Relaxed structures: Pt(001) on SrHfO3(001) (orthorhombic perovskite structure)

The metal film is strained to fit the substrate, and the learned potential PET-MAD placed it. DFT then relaxed the substrate's upper half and the film's two nearest planes, with the rest of the film rigid.

The substrate's slab alone (8 Hf, 24 O and 8 Sr atoms), relaxed in r2SCAN+rVV10:
40
Lattice="5.781 0 0 0 8.1393 0 0 0 29.188" pbc="T T F"
O 3.882 4.115 5.5
O 3.882 8.093 5.5
O 0.201 2.034 6.038
Sr 2.749 2.035 6.189
Sr 2.731 6.104 6.349
Hf 5.54 0.048 6.476
Hf 5.539 4.021 6.476
O 0.145 6.104 6.472
O 1.655 0.17 7.608
O 1.655 3.899 7.608
O 4.643 0.25 8.194
O 4.643 3.819 8.194
O 3.046 6.104 8.876
Sr 0.161 2.034 9.342
Hf 2.835 4.086 9.261
Sr 5.63 6.104 9.323
Hf 2.835 8.123 9.261
O 2.79 2.035 9.633
O 1.257 4.371 10.546
O 1.257 7.838 10.546
O 4.138 4.354 10.942
O 4.138 7.855 10.942
O 5.692 2.035 11.835
Sr 3.054 2.035 12.122
Sr 2.739 6.104 12.148
Hf 5.729 4.083 12.213
Hf 5.729 8.126 12.213
O 0.154 6.104 12.589
O 1.761 0.246 13.274
O 1.761 3.824 13.274
O 4.559 0.173 13.871
O 4.559 3.896 13.871
Hf 2.656 0.048 14.992
Hf 2.656 4.021 14.992
O 3.042 6.104 14.992
Sr 5.629 6.104 15.121
Sr 5.644 2.035 15.298
O 3.095 2.035 15.433
O 1.001 4.117 15.972
O 1.001 8.092 15.972

The strained film alone (24 Pt atoms), relaxed in r2SCAN+rVV10:
24
Lattice="5.781 0 0 0 8.1393 0 0 0 29.188" pbc="T T F"
Pt 0.284 2.078 18.227
Pt 3.175 2.078 18.227
Pt 0.284 4.791 18.227
Pt 3.175 4.791 18.227
Pt 0.284 7.505 18.227
Pt 3.175 7.505 18.227
Pt 1.73 0.724 20.105
Pt 4.621 0.724 20.105
Pt 1.73 3.437 20.105
Pt 4.621 3.437 20.105
Pt 1.73 6.15 20.105
Pt 4.621 6.15 20.105
Pt 0.287 2.084 22
Pt 3.178 2.084 22
Pt 0.287 4.797 22
Pt 3.178 4.797 22
Pt 0.287 7.51 22
Pt 3.178 7.51 22
Pt 1.733 0.727 23.963
Pt 4.623 0.727 23.963
Pt 1.733 3.44 23.963
Pt 4.623 3.44 23.963
Pt 1.733 6.154 23.963
Pt 4.623 6.154 23.963
